Relaxed surfaces of WV2Ti2Cd3 (P4/mmm)

Miller indices refer to the conventional cell with roughly a = 3.0 Å, c = 15.2 Å. A slab's termination, or an adsorbate's site, needn't be the most stable one. Unless it was free, the lattice is the bulk crystal's, which may come from another functional.

A (001) slab (3 Cd, 2 Ti, 2 V and 1 W atoms), relaxed in r2SCAN with the first 3 atoms held:
8
Lattice="3.0856 0 0 0 3.0856 0 0 0 27.0967" pbc="T T F"
Ti 0 0 11.547
V 1.543 1.543 13.104
W 0 0 14.61
Cd 0 0 7.353
Cd 1.543 1.543 9.516
V 1.543 1.543 16.114
Ti 0 0 17.681
Cd 1.543 1.543 19.685

A (001) slab (6 Cd, 4 Ti, 4 V and 2 W atoms), relaxed in r2SCAN:
16
Lattice="3.0856 0 0 0 6.1711 0 0 0 29.2198" pbc="T T F"
Cd 0 0 7.458
Cd 1.543 1.595 9.447
Cd 1.543 4.576 9.447
Ti 0 0 11.547
Ti 0 3.086 11.525
V 1.543 1.549 13.11
V 1.543 4.622 13.11
W 0 0 14.606
W 0 3.086 14.614
V 1.543 1.536 16.11
V 1.543 4.635 16.11
Ti 0 0 17.695
Ti 0 3.086 17.673
Cd 1.543 1.49 19.773
Cd 1.543 4.681 19.773
Cd 0 3.086 21.762
